Relaxed surfaces of Sc4SbS2 (Cmcm)

Miller indices refer to the conventional cell with roughly a = 3.8 Å, b = 12.1 Å, c = 12.4 Å. A slab's termination, or an adsorbate's site, needn't be the most stable one. Unless it was free, the lattice is the bulk crystal's, which may come from another functional.

A (130) slab with S6Sc8 beyond the crystal's formula (S34Sb14Sc64), relaxed in r2SCAN:
112
Lattice="12.3592 0 0 0 16.6708 0 0 0 29.3299" pbc="T T F"
S 9.269 12.123 8.403
Sb 9.27 0.581 9.412
Sc 9.269 14.387 9.739
Sc 9.269 6.354 9.975
S 6.876 5.511 10.086
S 11.663 5.511 10.086
Sc 7.615 11.399 10.076
Sc 10.924 11.401 10.076
S 6.804 13.86 10.15
S 11.735 13.861 10.148
Sc 7.69 3.036 10.156
Sc 10.848 3.035 10.157
S 0.762 2.108 10.607
S 5.418 2.108 10.605
S 0.801 10.408 10.603
S 5.378 10.408 10.603
Sc 6.241 16.324 10.674
Sc 12.293 16.326 10.673
Sc 0.102 7.9 10.777
Sc 6.077 7.9 10.777
Sb 3.091 15.323 11.017
Sb 3.09 6.962 11.096
Sc 1.39 4.526 11.179
Sc 4.79 4.526 11.179
Sc 1.443 12.845 11.217
Sc 4.736 12.846 11.217
Sc 3.09 1.568 11.382
Sc 3.089 9.895 11.466
Sc 9.27 8.475 12.209
Sc 9.27 0.167 12.355
Sb 9.27 11.35 12.419
Sb 9.269 3.053 12.526
Sc 7.615 13.877 12.628
Sc 10.923 13.878 12.627
Sc 7.62 5.577 12.654
Sc 10.919 5.577 12.654
S 6.933 8.031 13.109
S 11.606 8.03 13.11
S 6.91 16.341 13.068
S 11.629 16.341 13.069
Sc 6.206 2.154 13.195
Sc 12.331 2.156 13.196
Sc 0.027 10.478 13.205
Sc 6.149 10.477 13.206
S 0.693 4.627 13.614
S 5.487 4.627 13.615
S 0.697 12.967 13.623
S 5.482 12.966 13.623
Sc 1.458 7.05 13.798
Sc 4.722 7.05 13.798
Sc 1.472 15.386 13.775
Sc 4.708 15.386 13.775
Sc 3.09 3.993 13.975
Sc 3.089 12.311 14.036
Sb 3.09 1.13 14.185
Sb 3.091 9.453 14.258
Sb 9.269 5.764 15.145
Sb 9.268 14.112 15.072
Sc 9.27 11.255 15.294
Sc 9.269 2.901 15.354
Sc 7.637 16.515 15.532
Sc 10.901 16.515 15.532
Sc 7.651 8.179 15.555
Sc 10.887 8.179 15.555
S 6.872 2.268 15.715
S 11.666 2.268 15.715
S 6.877 10.599 15.707
S 11.662 10.599 15.707
Sc 0.028 4.739 16.134
Sc 6.154 4.74 16.135
Sc 6.21 13.088 16.123
Sc 12.332 13.087 16.124
S 0.753 15.535 16.22
S 5.426 15.535 16.221
S 0.73 7.224 16.261
S 5.449 7.225 16.262
Sc 1.44 1.318 16.676
Sc 4.74 1.317 16.676
Sc 1.436 9.688 16.703
Sc 4.744 9.688 16.702
Sb 3.09 3.842 16.804
Sb 3.089 12.215 16.911
Sc 3.09 6.728 16.975
Sc 3.09 15.09 17.121
Sc 9.269 5.327 17.948
Sc 9.27 13.671 17.864
Sc 7.623 10.719 18.113
Sc 10.916 10.72 18.113
Sc 7.569 2.369 18.151
Sc 10.97 2.368 18.151
Sb 9.269 16.603 18.234
Sb 9.268 8.243 18.313
Sc 6.282 15.665 18.553
Sc 12.257 15.665 18.553
S 6.941 4.787 18.725
S 11.597 4.787 18.723
Sc 0.066 7.239 18.656
Sc 6.118 7.242 18.656
S 6.981 13.158 18.727
S 11.559 13.158 18.727
S 0.696 1.383 19.244
S 5.483 1.383 19.244
Sc 1.511 3.859 19.173
Sc 4.669 3.859 19.174
S 0.624 9.704 19.182
S 5.555 9.705 19.18
Sc 1.436 12.165 19.254
Sc 4.744 12.166 19.253
Sc 3.09 0.54 19.355
Sc 3.09 9.178 19.591
Sb 3.089 6.313 19.918
S 3.09 11.442 20.927

A (130) slab with S2SbSc2 beyond the crystal's formula (S32Sb16Sc62), relaxed in r2SCAN:
110
Lattice="12.3592 0 0 0 16.6708 0 0 0 25.0168" pbc="T T F"
Sb 9.646 0.478 7.206
Sb 9.309 8.966 7.252
Sc 9.304 14.459 7.77
S 11.595 5.426 7.905
Sc 9.207 6.255 7.863
S 6.869 13.831 7.939
Sc 10.887 2.89 8.021
S 6.829 5.598 7.982
Sc 10.864 11.341 8.023
Sc 7.693 11.362 7.994
S 11.705 13.779 7.988
S 5.412 10.455 8.444
S 0.801 2.082 8.509
S 5.46 2.069 8.533
Sc 12.196 7.953 8.512
S 0.767 10.401 8.475
Sc 12.292 16.27 8.497
Sc 6.195 8.003 8.556
Sc 6.115 16.26 8.57
Sb 3.098 6.955 8.892
Sb 3.11 15.3 8.878
Sc 1.383 4.525 9.021
Sc 4.789 4.488 9.002
Sc 1.441 12.828 9.032
Sc 4.781 12.863 9.026
Sc 3.1 9.885 9.232
Sc 3.126 1.54 9.253
Sc 9.316 0.179 10.175
Sc 9.25 8.508 10.241
Sb 9.224 3.073 10.259
Sb 9.262 11.403 10.372
Sc 10.898 5.54 10.494
Sc 7.598 5.608 10.502
Sc 7.627 13.898 10.512
Sc 10.942 13.891 10.541
S 6.885 8.035 10.945
S 11.613 8.005 10.936
S 11.66 16.349 10.92
S 6.958 16.359 10.908
Sc 6.216 10.51 11.04
Sc 6.108 2.101 11.107
Sc 12.24 2.185 11.058
Sc 0.006 10.472 11.07
S 0.695 4.619 11.441
S 5.479 4.612 11.419
S 0.721 12.957 11.451
S 5.496 12.965 11.451
Sc 1.451 7.044 11.625
Sc 4.697 7.044 11.626
Sc 1.495 15.381 11.625
Sc 4.746 15.387 11.603
Sc 3.108 12.317 11.822
Sc 3.087 4.002 11.897
Sb 3.061 9.458 12.03
Sb 3.15 1.128 12.052
Sb 9.21 5.766 12.965
Sb 9.298 14.107 12.987
Sc 9.272 2.892 13.12
Sc 9.251 11.248 13.195
Sc 7.613 8.179 13.414
Sc 10.864 8.184 13.392
Sc 7.662 16.521 13.39
Sc 10.908 16.522 13.391
S 6.88 2.282 13.598
S 11.665 2.275 13.576
S 6.863 10.601 13.565
S 11.638 10.608 13.566
Sc 6.252 4.794 13.91
Sc 12.353 13.093 13.946
Sc 0.119 4.709 13.959
Sc 6.144 13.056 13.977
S 0.699 7.216 14.097
S 5.401 7.207 14.109
S 5.475 15.53 14.071
S 0.746 15.56 14.081
Sc 4.761 1.286 14.514
Sc 1.461 1.355 14.523
Sc 1.417 9.675 14.476
Sc 4.732 9.667 14.505
Sb 3.097 12.163 14.645
Sb 3.135 3.822 14.758
Sc 3.043 6.716 14.842
Sc 3.109 15.058 14.776
Sc 9.233 5.355 15.764
Sc 9.259 13.681 15.785
Sc 7.57 2.406 16.015
Sc 10.976 2.369 15.996
Sc 7.578 10.703 15.991
Sc 10.918 10.737 15.985
Sb 9.249 8.265 16.139
Sb 9.261 16.61 16.125
Sc 6.244 7.306 16.446
S 6.899 4.826 16.484
S 11.559 4.812 16.507
Sc 0.067 7.295 16.52
S 11.593 13.164 16.542
Sc 0.163 15.612 16.505
Sc 6.164 15.562 16.461
S 6.947 13.11 16.573
S 5.53 1.296 17.035
Sc 1.472 4.004 16.996
S 0.654 9.786 17.029
Sc 1.496 12.225 16.994
Sc 4.666 12.204 17.023
S 0.764 1.469 17.112
S 5.49 9.734 17.077
Sc 3.153 0.639 17.154
Sc 3.055 9.107 17.247
Sb 2.713 6.416 17.811
Sb 3.05 14.599 17.764

A (130) slab with S2SbSc2 beyond the crystal's formula (S32Sb16Sc62), relaxed in r2SCAN:
110
Lattice="12.3592 0 0 0 16.6708 0 0 0 25.0168" pbc="T T F"
Sb 8.884 8.942 7.18
Sb 9.223 0.532 7.295
Sc 9.309 6.165 7.705
Sc 9.242 14.416 7.818
Sc 10.813 11.297 7.916
Sc 10.842 2.9 8.016
Sc 7.711 2.989 8.003
S 11.627 5.323 7.986
S 6.919 5.465 7.955
Sc 7.604 11.355 7.999
S 6.82 13.823 7.985
S 11.652 13.792 7.959
S 0.773 2.062 8.502
S 5.441 2.077 8.464
Sc 6.215 7.961 8.486
S 5.339 10.446 8.495
S 0.727 10.515 8.525
Sc 6.254 16.293 8.542
Sc 12.294 16.258 8.581
Sb 3.262 6.92 8.928
Sb 3.083 15.33 8.885
Sc 1.451 4.511 8.964
Sc 4.835 4.501 9.005
Sc 1.399 12.907 9.043
Sc 4.729 12.871 9.062
Sc 3.114 1.558 9.235
Sc 3.026 9.846 9.199
Sc 9.28 8.56 10.14
Sc 9.27 0.143 10.271
Sb 9.293 11.436 10.319
Sb 9.274 3.037 10.393
Sc 7.671 5.573 10.499
Sc 10.916 5.57 10.495
Sc 10.93 13.917 10.547
Sc 7.585 13.906 10.553
S 11.635 8.027 10.811
S 6.94 8.019 10.885
S 6.891 16.349 10.943
S 11.633 16.357 10.988
Sc 0.015 2.141 11.116
Sc 6.23 2.15 11.059
Sc 6.146 10.476 11.07
Sc 12.311 10.51 11.06
S 0.716 4.648 11.383
S 5.522 4.628 11.434
S 0.697 12.966 11.459
S 5.456 12.962 11.472
Sc 1.472 7.084 11.566
Sc 4.758 7.054 11.622
Sc 1.464 15.38 11.66
Sc 4.689 15.391 11.653
Sc 3.112 4.036 11.794
Sc 3.074 12.335 11.87
Sb 3.044 1.158 12.031
Sb 3.099 9.472 12.005
Sb 9.315 5.736 12.986
Sb 9.26 14.093 13.012
Sc 9.286 11.23 13.147
Sc 9.247 2.858 13.222
Sc 7.67 8.175 13.363
Sc 10.895 8.185 13.357
Sc 7.601 16.511 13.395
S 6.903 10.603 13.545
Sc 10.887 16.481 13.45
S 11.643 2.247 13.634
S 6.837 2.266 13.583
S 11.663 10.6 13.558
Sc 12.344 4.754 13.901
Sc 6.213 13.089 13.946
Sc 6.13 4.745 13.958
S 0.726 7.208 14.029
Sc 0.048 13.055 13.957
S 5.468 7.217 14.074
S 5.419 15.546 14.131
S 0.724 15.539 14.206
Sc 1.443 1.324 14.522
Sc 4.688 1.322 14.518
Sc 1.429 9.648 14.47
Sc 4.774 9.659 14.464
Sb 3.086 3.858 14.624
Sc 3.089 6.751 14.746
Sb 3.066 12.129 14.698
Sc 3.08 15.006 14.877
Sc 9.245 5.337 15.781
Sc 9.333 13.719 15.818
Sc 7.524 2.394 16.012
Sc 7.63 10.694 15.955
Sc 10.96 10.658 15.974
Sc 10.909 2.383 16.052
Sb 9.276 8.235 16.132
Sb 9.098 16.646 16.089
Sc 0.065 7.307 16.436
S 11.586 4.832 16.515
Sc 6.106 7.272 16.475
S 11.632 13.05 16.492
S 7.021 13.119 16.521
Sc 6.145 15.604 16.531
S 6.918 4.818 16.553
S 0.732 1.571 17.03
Sc 4.648 3.905 17.013
Sc 1.517 3.995 17.001
S 5.539 9.743 17.032
Sc 4.755 12.21 17.018
S 5.44 1.43 17.062
S 0.707 9.773 17.057
Sc 1.546 12.268 17.1
Sc 3.117 9.149 17.198
Sc 3.05 0.73 17.312
Sb 3.136 6.363 17.721
Sb 3.475 14.624 17.837

A (130) slab with S4SbSc2 beyond the crystal's formula (S34Sb16Sc62), relaxed in r2SCAN:
112
Lattice="8.3354 0 0 0 24.7184 0 0 0 29.3299" pbc="T T F"
S 4.328 9.243 8.344
Sb 7.859 8.799 9.431
Sb 7.757 21.668 9.407
Sc 2.272 9.256 9.778
Sc 2.206 21.633 9.914
Sc 5.314 7.619 9.979
Sc 5.323 10.853 9.957
S 2.879 19.247 10.131
Sc 5.317 23.191 10.136
S 2.848 24.031 10.096
S 2.807 6.795 10.231
Sc 5.355 20.061 10.151
S 2.897 11.663 10.268
S 6.234 0.736 10.606
S 6.196 5.337 10.619
S 6.268 17.785 10.638
Sc 0.32 6.165 10.658
S 6.147 13.122 10.687
Sc 0.421 18.572 10.719
Sc 0.366 24.621 10.677
Sb 1.344 3.046 11.017
Sb 1.387 15.657 11.113
Sc 3.812 1.382 11.183
Sc 3.786 4.694 11.203
Sc 3.743 13.829 11.186
Sc 3.84 17.188 11.222
Sc 6.802 15.433 11.346
Sc 6.775 3.039 11.391
Sc 8.14 9.275 12.347
Sb 5.258 9.286 12.398
Sc 8.17 21.628 12.369
Sb 5.279 21.634 12.523
Sc 2.766 7.631 12.7
Sc 2.751 10.905 12.703
Sc 2.786 19.988 12.695
Sc 2.766 23.282 12.661
S 0.312 6.903 13.038
S 0.299 11.642 13.026
S 0.334 19.277 13.102
S 0.319 23.979 13.089
Sc 6.202 6.085 13.218
Sc 6.191 18.598 13.229
Sc 6.181 24.681 13.197
Sc 6.149 12.358 13.261
S 3.707 0.685 13.611
S 3.698 5.469 13.589
S 3.671 13.075 13.575
S 3.727 17.859 13.647
Sc 1.285 1.46 13.764
Sc 1.278 4.696 13.774
Sc 1.258 13.839 13.785
Sc 1.294 17.095 13.828
Sc 4.344 3.075 13.982
Sc 4.295 15.455 14.067
Sb 7.206 3.091 14.187
Sb 7.162 15.439 14.152
Sb 2.571 21.627 15.142
Sb 2.615 9.279 15.178
Sc 5.481 9.263 15.263
Sc 5.432 21.644 15.348
Sc 0.147 7.623 15.502
Sc 0.183 10.879 15.545
Sc 0.163 20.022 15.556
Sc 0.156 23.258 15.566
S 6.049 6.86 15.683
S 6.078 19.25 15.741
S 6.069 24.033 15.719
S 6.106 11.644 15.755
Sc 3.596 0.038 16.133
Sc 3.585 6.12 16.101
Sc 3.627 12.361 16.069
Sc 3.574 18.633 16.112
S 1.122 0.739 16.24
S 1.107 5.441 16.228
S 1.142 13.076 16.304
S 1.129 17.815 16.292
Sc 6.991 4.731 16.635
Sc 7.025 13.813 16.627
Sc 7.011 17.088 16.63
Sc 7.01 1.437 16.669
Sb 4.497 3.084 16.807
Sb 4.518 15.433 16.932
Sc 1.607 3.09 16.961
Sc 1.637 15.444 16.982
Sc 3.002 21.679 17.939
Sc 2.974 9.286 17.983
Sc 5.936 7.53 18.108
Sc 6.033 10.889 18.144
Sc 5.99 20.025 18.127
Sc 5.964 23.336 18.147
Sb 0.054 9.061 18.217
Sb 0.097 21.672 18.312
Sc 1.019 6.147 18.611
S 3.63 11.597 18.643
Sc 1.075 0.097 18.653
S 3.509 6.933 18.692
Sc 1.12 18.553 18.672
S 3.58 19.381 18.711
S 3.542 23.982 18.724
S 6.879 13.055 19.062
S 6.969 17.924 19.098
S 6.928 0.687 19.234
Sc 4.46 1.527 19.194
Sc 4.422 4.658 19.178
S 6.897 5.471 19.199
Sc 7.57 3.085 19.416
Sc 4.454 13.866 19.373
Sc 4.463 17.1 19.351
Sc 7.504 15.463 19.552
Sb 2.02 3.05 19.923
Sb 1.917 15.919 19.899
S 5.449 15.475 20.986

A (130) slab with S4Sc8 beyond the crystal's formula (S32Sb14Sc64), relaxed in r2SCAN:
110
Lattice="12.3592 0 0 0 16.6708 0 0 0 25.0168" pbc="T T F"
Sb 9.269 8.933 7.245
Sc 9.269 6.102 7.723
Sc 9.269 14.714 7.808
S 6.841 5.479 7.93
S 11.697 5.479 7.93
S 6.879 13.851 7.923
S 11.659 13.851 7.923
Sc 7.68 3.035 7.995
Sc 10.858 3.035 7.995
Sc 7.69 11.377 8.003
Sc 10.848 11.377 8.003
S 0.774 2.07 8.448
S 5.406 2.07 8.448
Sc 6.251 7.961 8.51
Sc 12.288 7.961 8.51
S 0.757 10.432 8.451
S 5.423 10.432 8.451
Sc 0.095 16.236 8.626
Sc 6.084 16.236 8.626
Sb 3.09 6.973 8.849
Sb 3.09 15.299 8.929
Sc 1.418 4.506 9.027
Sc 4.761 4.506 9.027
Sc 1.387 12.861 9.018
Sc 4.792 12.861 9.018
Sc 3.09 9.892 9.221
Sc 3.09 1.57 9.29
Sc 9.269 0.166 10.021
Sc 9.269 8.485 10.191
Sb 9.269 3.023 10.35
Sb 9.269 11.382 10.374
Sc 7.606 5.546 10.472
Sc 10.933 5.546 10.472
Sc 7.625 13.913 10.491
Sc 10.914 13.913 10.491
S 6.907 8.009 10.911
S 11.632 8.009 10.911
Sc 0.013 2.146 11.05
Sc 6.166 2.146 11.05
Sc 6.21 10.49 11.039
Sc 12.328 10.49 11.039
S 6.947 16.365 10.96
S 11.592 16.365 10.96
S 0.7 4.629 11.454
S 5.48 4.629 11.454
S 0.691 12.963 11.454
S 5.489 12.963 11.454
Sc 1.471 7.051 11.603
Sc 4.709 7.051 11.603
Sc 1.451 15.387 11.643
Sc 4.728 15.387 11.643
Sc 3.09 3.967 11.814
Sc 3.09 12.332 11.815
Sb 3.09 9.468 12.024
Sb 3.09 1.112 12.089
Sb 9.269 5.782 12.928
Sb 9.269 14.097 12.993
Sc 9.269 2.927 13.203
Sc 9.269 11.233 13.201
Sc 7.631 8.178 13.374
Sc 10.908 8.178 13.374
Sc 7.65 16.515 13.414
Sc 10.889 16.515 13.414
S 6.88 2.265 13.563
S 11.659 2.265 13.563
S 6.87 10.602 13.563
S 11.669 10.602 13.563
Sc 6.193 4.749 13.967
Sc 12.346 4.749 13.967
Sc 0.031 13.075 13.978
Sc 6.149 13.075 13.978
S 0.767 7.2 14.057
S 5.412 7.2 14.057
S 0.727 15.557 14.106
S 5.452 15.557 14.106
Sc 1.426 1.349 14.545
Sc 4.753 1.349 14.545
Sc 1.445 9.652 14.525
Sc 4.734 9.652 14.525
Sb 3.09 12.183 14.643
Sb 3.09 3.872 14.667
Sc 3.09 15.08 14.826
Sc 3.09 6.728 14.996
Sc 9.269 5.324 15.727
Sc 9.269 13.673 15.796
Sc 7.598 2.389 15.99
Sc 10.941 2.389 15.99
Sc 7.567 10.704 15.999
Sc 10.972 10.704 15.999
Sb 9.269 8.266 16.087
Sb 9.269 16.592 16.168
Sc 6.275 7.329 16.391
Sc 12.264 7.329 16.391
Sc 0.071 15.604 16.506
Sc 6.109 15.604 16.506
S 6.953 4.825 16.568
S 11.585 4.825 16.568
S 6.936 13.134 16.566
S 11.602 13.134 16.566
Sc 1.501 3.86 17.022
Sc 4.679 3.86 17.022
Sc 1.511 12.188 17.014
Sc 4.669 12.188 17.014
S 0.662 1.415 17.086
S 5.518 1.415 17.086
S 0.7 9.714 17.094
S 5.48 9.714 17.094
Sc 3.09 8.851 17.209
Sc 3.09 0.792 17.294
Sb 3.09 14.632 17.772

A (130) slab with S4Sc4 beyond the crystal's formula (S32Sb14Sc60), relaxed in r2SCAN:
106
Lattice="8.3354 0 0 0 24.7184 0 0 0 25.0168" pbc="T T F"
Sb 7.743 9.217 7.261
Sc 2.196 9.239 7.795
S 2.859 11.646 7.938
S 2.573 19.217 7.888
S 2.561 24.104 7.931
S 2.849 6.833 8.002
Sc 5.297 7.689 8.03
Sc 5.319 10.803 7.995
Sc 3.122 21.661 8.009
S 6.262 13.067 8.429
S 6.252 17.736 8.438
Sc 0.38 12.215 8.52
S 6.218 0.813 8.555
S 6.237 5.455 8.557
Sc 0.361 6.3 8.573
Sc 0.405 18.101 8.621
Sc 0.38 0.441 8.692
Sb 1.398 15.361 8.883
Sc 3.81 17.149 8.917
Sc 3.787 1.423 9.032
Sb 1.351 3.184 8.959
Sc 3.852 13.72 9.016
Sc 3.831 4.78 9.142
Sc 6.758 15.39 9.227
Sc 6.748 3.146 9.326
Sb 5.284 21.657 9.896
Sc 8.169 9.274 10.212
Sb 5.27 9.261 10.404
Sc 2.769 10.916 10.507
Sc 2.724 19.952 10.456
Sc 8.097 21.633 10.541
Sc 2.708 23.34 10.503
Sc 2.761 7.601 10.566
S 0.312 19.23 10.849
S 0.321 11.617 10.936
S 0.288 24.032 10.903
S 0.294 6.934 10.975
Sc 6.187 12.324 11.033
Sc 6.252 18.365 11.033
Sc 6.21 0.11 11.133
Sc 6.152 6.253 11.148
S 3.733 17.825 11.334
S 3.729 0.733 11.436
S 3.714 13.037 11.451
Sc 1.308 1.503 11.642
S 3.713 5.485 11.553
Sc 1.293 13.798 11.621
Sc 1.311 17.053 11.589
Sc 1.28 4.744 11.678
Sc 4.362 15.437 11.772
Sb 7.228 15.445 12.022
Sc 4.268 3.096 12.131
Sb 7.169 3.093 12.128
Sb 2.607 21.626 12.889
Sc 5.508 21.622 12.886
Sb 2.548 9.274 12.995
Sc 5.415 9.281 13.245
Sc 0.16 19.974 13.338
Sc 0.13 7.665 13.428
Sc 0.148 10.92 13.396
Sc 0.133 23.216 13.375
S 6.063 19.233 13.464
S 6.062 11.681 13.566
S 6.047 23.985 13.581
S 6.043 6.893 13.683
Sc 3.625 18.466 13.869
Sc 3.566 24.609 13.884
Sc 3.524 6.353 13.984
Sc 3.59 12.394 13.983
S 1.147 17.784 14.042
S 1.153 0.687 14.114
S 1.12 13.102 14.081
S 1.128 5.488 14.168
Sc 7.069 1.379 14.514
Sc 1.68 3.086 14.476
Sc 7.007 13.803 14.51
Sc 7.015 17.118 14.451
Sc 7.052 4.766 14.561
Sb 4.507 15.458 14.613
Sc 1.607 15.444 14.805
Sb 4.492 3.061 15.121
Sc 3.029 21.573 15.691
Sc 3.019 9.328 15.79
Sc 5.946 19.938 15.875
Sc 5.924 10.998 16.001
Sc 5.989 23.295 15.985
Sc 5.966 7.57 16.1
Sb 0.043 9.357 16.134
Sb 0.09 21.534 16.058
Sc 1.061 24.277 16.325
Sc 1.036 6.618 16.396
Sc 1.08 18.418 16.443
Sc 1.061 12.503 16.496
S 3.539 19.264 16.46
S 3.558 23.906 16.461
S 3.525 6.983 16.579
S 3.514 11.651 16.588
Sc 6.654 3.057 17.008
Sc 4.457 13.915 17.021
Sc 4.48 17.03 16.987
S 6.927 17.885 17.014
S 7.215 0.614 17.086
S 7.203 5.501 17.128
S 6.917 13.073 17.079
Sc 7.581 15.48 17.222
Sb 2.033 15.502 17.756

A (130) slab with SbSc4 beyond the crystal's formula (S30Sb16Sc64), relaxed in r2SCAN:
110
Lattice="12.3592 0 0 0 16.6708 0 0 0 25.0168" pbc="T T F"
Sb 9.218 0.536 7.258
Sb 9.264 8.864 7.27
Sc 9.375 6.051 7.842
Sc 9.264 14.421 7.767
S 11.679 13.792 7.943
Sc 10.797 2.908 8.021
Sc 7.696 2.989 7.997
S 6.902 5.469 7.967
Sc 7.7 11.316 7.99
Sc 10.84 11.307 8.003
S 6.854 13.793 7.956
S 0.77 2.084 8.388
S 5.403 2.093 8.463
Sc 6.32 7.952 8.516
S 0.759 10.403 8.482
S 5.422 10.404 8.456
Sc 6.247 16.282 8.528
Sc 12.271 16.29 8.516
Sc 12.264 7.948 8.597
Sb 3.051 6.962 8.854
Sb 3.098 15.3 8.86
Sc 1.296 4.545 9.045
Sc 4.757 4.531 9.01
Sc 1.417 12.838 9.01
Sc 4.765 12.833 9.019
Sc 3.072 1.554 9.229
Sc 3.093 9.875 9.242
Sc 9.268 0.153 10.211
Sc 9.288 8.464 10.23
Sb 9.223 3.052 10.385
Sb 9.264 11.378 10.372
Sc 10.947 5.55 10.495
Sc 7.607 5.562 10.528
Sc 7.607 13.885 10.514
Sc 10.929 13.886 10.501
S 6.915 8.013 10.935
S 6.915 16.34 10.937
S 11.626 16.341 10.922
Sc 12.299 2.164 10.989
S 11.627 8.022 10.992
Sc 6.214 10.482 11.047
Sc 6.172 2.134 11.064
Sc 12.341 10.483 11.069
S 5.473 4.622 11.437
S 0.704 12.954 11.435
S 5.477 12.952 11.447
S 0.698 4.608 11.492
Sc 1.458 7.028 11.611
Sc 4.708 7.046 11.602
Sc 1.469 15.376 11.581
Sc 4.716 15.375 11.609
Sc 3.087 3.965 11.799
Sc 3.09 12.3 11.812
Sb 3.11 1.108 12.037
Sb 3.082 9.442 12.048
Sb 9.249 5.786 12.98
Sb 9.278 14.123 12.969
Sc 9.272 2.93 13.218
Sc 9.269 11.265 13.205
Sc 7.643 8.191 13.408
Sc 10.89 8.189 13.436
Sc 7.651 16.519 13.415
Sc 10.901 16.538 13.406
S 11.661 2.287 13.524
S 6.886 2.272 13.58
S 6.882 10.613 13.569
S 11.655 10.611 13.582
Sc 0.018 13.082 13.947
Sc 0.06 4.731 14.027
Sc 6.187 4.76 13.953
Sc 6.145 13.083 13.97
S 0.732 15.543 14.024
S 0.733 7.224 14.095
S 5.444 7.225 14.08
S 5.444 15.553 14.081
Sc 1.412 1.345 14.522
Sc 4.752 1.332 14.489
Sc 1.43 9.68 14.516
Sc 4.752 9.68 14.503
Sb 3.136 3.843 14.632
Sb 3.095 12.187 14.645
Sc 3.091 6.741 14.806
Sc 3.071 15.101 14.787
Sc 9.288 5.341 15.787
Sc 9.267 13.69 15.775
Sc 11.064 2.349 15.971
Sc 7.602 2.364 16.007
Sc 7.594 10.732 15.998
Sc 10.942 10.728 16.007
Sb 9.261 8.265 16.157
Sb 9.308 16.604 16.163
Sc 0.096 15.617 16.42
Sc 0.088 7.276 16.501
Sc 6.112 7.283 16.489
S 11.6 13.162 16.534
Sc 6.04 15.614 16.5
S 6.956 4.802 16.554
S 11.589 4.81 16.629
S 6.938 13.161 16.561
S 5.457 1.425 17.05
Sc 4.663 3.906 17.02
Sc 1.562 3.986 16.996
Sc 4.659 12.249 17.027
Sc 1.519 12.258 17.014
S 0.68 9.773 17.074
S 5.505 9.772 17.06
Sc 2.984 0.844 17.175
Sc 3.096 9.145 17.249
Sb 3.095 14.702 17.747
Sb 3.142 6.358 17.759

A (130) slab with SbSc4 beyond the crystal's formula (S30Sb16Sc64), relaxed in r2SCAN:
110
Lattice="12.3592 0 0 0 16.6708 0 0 0 25.0168" pbc="T T F"
Sb 9.349 0.591 7.242
Sb 9.258 8.897 7.275
Sc 9.288 6.104 7.785
Sc 9.267 14.468 7.773
S 11.708 5.448 7.942
S 6.854 13.813 7.95
Sc 7.693 2.968 8.001
S 6.87 5.454 7.951
Sc 7.691 11.338 7.994
Sc 10.842 11.337 7.996
S 11.677 13.813 7.956
Sc 10.956 2.938 8.092
S 5.381 2.074 8.468
Sc 12.295 7.933 8.542
Sc 6.275 7.953 8.519
S 0.76 10.418 8.458
S 5.417 10.423 8.459
Sc 6.19 16.274 8.547
Sc 12.258 16.296 8.52
Sb 3.096 6.984 8.869
Sb 3.071 15.333 8.854
Sc 4.753 4.503 9.003
Sc 1.411 12.853 9.018
Sc 4.756 12.857 9.017
Sc 1.428 4.539 9.086
Sc 2.982 1.609 9.228
Sc 3.09 9.892 9.234
Sc 9.273 0.166 10.196
Sc 9.27 8.481 10.234
Sb 9.24 3.059 10.369
Sb 9.267 11.39 10.366
Sc 10.934 5.548 10.51
Sc 7.606 5.556 10.512
Sc 7.605 13.896 10.511
Sc 10.929 13.901 10.509
S 6.903 8.011 10.931
S 11.624 8.01 10.947
S 6.913 16.349 10.934
S 11.627 16.351 10.926
Sc 0.019 2.16 11.024
Sc 12.331 10.482 11.043
Sc 6.187 2.142 11.054
Sc 6.2 10.488 11.052
S 5.47 4.622 11.44
S 0.696 12.956 11.449
S 5.478 12.956 11.446
S 0.696 4.64 11.504
Sc 4.708 7.045 11.621
Sc 1.461 7.051 11.624
Sc 1.465 15.386 11.595
Sc 4.713 15.372 11.613
Sc 3.084 3.962 11.818
Sc 3.09 12.316 11.821
Sb 3.108 1.105 12.035
Sb 3.093 9.456 12.04
Sb 9.251 5.789 12.982
Sb 9.266 14.109 12.977
Sc 9.276 2.933 13.199
Sc 9.27 11.249 13.196
Sc 7.646 8.193 13.404
Sc 10.895 8.179 13.422
Sc 7.651 16.52 13.396
Sc 10.898 16.514 13.392
S 11.663 2.254 13.513
S 6.889 2.273 13.577
S 6.881 10.609 13.571
S 11.663 10.61 13.568
Sc 12.34 4.734 13.992
Sc 6.172 4.752 13.962
Sc 0.028 13.083 13.974
Sc 6.159 13.078 13.965
S 0.732 7.214 14.091
S 5.446 7.216 14.083
S 0.735 15.555 14.07
S 5.456 15.554 14.086
Sc 1.425 1.346 14.507
Sc 4.753 1.339 14.504
Sc 1.43 9.665 14.508
Sc 4.754 9.67 14.505
Sb 3.119 3.836 14.648
Sb 3.093 12.176 14.651
Sc 3.086 6.728 14.821
Sc 3.089 15.085 14.783
Sc 9.377 5.285 15.789
Sc 9.269 13.673 15.782
Sc 10.931 2.356 15.931
Sc 7.606 2.391 16.014
Sc 7.603 10.708 15.999
Sc 10.948 10.712 15.999
Sb 9.263 16.581 16.148
Sb 9.288 8.233 16.163
S 6.978 4.82 16.549
Sc 0.101 7.269 16.497
Sc 6.169 7.292 16.47
Sc 0.064 15.632 16.474
Sc 6.084 15.612 16.498
S 6.942 13.142 16.558
S 11.599 13.147 16.559
Sc 1.403 3.957 16.925
Sc 4.666 3.926 17.016
Sc 1.517 12.228 17.02
Sc 4.668 12.228 17.023
S 0.651 1.446 17.075
S 5.489 1.44 17.066
S 0.682 9.752 17.061
S 5.506 9.752 17.067
Sc 3.071 0.79 17.232
Sc 3.092 9.097 17.244
Sb 3.101 14.668 17.742
Sb 3.011 6.304 17.775
